Crystal record: SrMg3PbN4 (P-1)

This crystal was derived from SrMg3SnN4 (Cm; itself a constructed crystal) by replacing Sn by Pb, then rearranging the Mg and Pb atoms into a pattern of space group P1.

HSE06: hybrid DFT (VASP), gave the structure
G0W0@r2SCAN: many-body GW (VASP), at the HSE06 geometry
r2SCAN: meta-GGA DFT (VASP), relaxed for itself

Computing times, on virtual CPUs of a shared AMD EPYC server
Method | k-points | One run
HSE06 (VASP) | 2×2×2 | 7.8 min on 12 CPUs
r2SCAN (VASP) | 3×3×3 | 4.5 min on 2 CPUs
SCAN (VASP) | 3×3×3 | 8.3 min on 1 CPU
B1WC (VASP) | 2×2×2 | 2.9 min on 12 CPUs
G0W0@r2SCAN (VASP) | 2×2×2 | 27 min on 16 CPUs
evGW@r2SCAN (VASP) | 2×2×2 | 38 min on 16 CPUs
One run is the wall time to compute the 18-atom cell from scratch, at fixed geometry with those k-points, plus any analysis of its bands, orbitals and charges, which differs between methods. Semilocal runs correct the energies, forces and stresses of HSE06 (VASP) for a coarse k-mesh, and a single run's time leaves them out.

The G0W0@r2SCAN gap is rough, as its basis and k-mesh aren't fully converged. Spin-orbit coupling is left out of the properties listed below, though the crystal holds Pb. The HSE06 k-mesh is coarse, which can put its gap about 0.1 eV off.

Property | Method and value
Band gap (eV) | HSE06 gives 1.55, G0W0@r2SCAN gives 1.34, r2SCAN gives 0.82
Formation energy (eV/atom) | HSE06 gives −0.408, r2SCAN gives −0.583
Volume per atom (Å³) | HSE06 gives 14.46, r2SCAN gives 14.51
Harmonic-mean electron mass (m_e) | r2SCAN gives 0.171

evGW@r2SCAN tends to overestimate gaps. The self-consistent evGW@r2SCAN in the program VASP gives a band gap of 1.50 eV. TASK in the program GPAW has no result, as it didn't converge within the allowed steps.

At 0 K, the machine-learned potential PET-MAD-S 1.6+D3(BJ) finds no imaginary vibration at the zone centre.

data_SrMg3PbN4
_symmetry_space_group_name_H-M 'P-1'
_symmetry_Int_Tables_number 2
_cell_length_a 6.248
_cell_length_b 6.474
_cell_length_c 6.956
_cell_angle_alpha 74.4
_cell_angle_beta 73.82
_cell_angle_gamma 84.39
loop_
_atom_site_label
_atom_site_fract_x
_atom_site_fract_y
_atom_site_fract_z
N1 0.6532 0.159 0.2955
N2 0.3481 0.848 0.2011
N3 0.1642 0.3546 0.625
N4 0.1658 0.3457 0.1135
Mg1 0.8141 0.4429 0.1823
Pb1 0.2088 0.5398 0.305
Mg2 0.455 0.1635 0.5914
Mg3 0.4597 0.1719 0.0954
Sr1 0 0 0.5
Sr2 0 0 0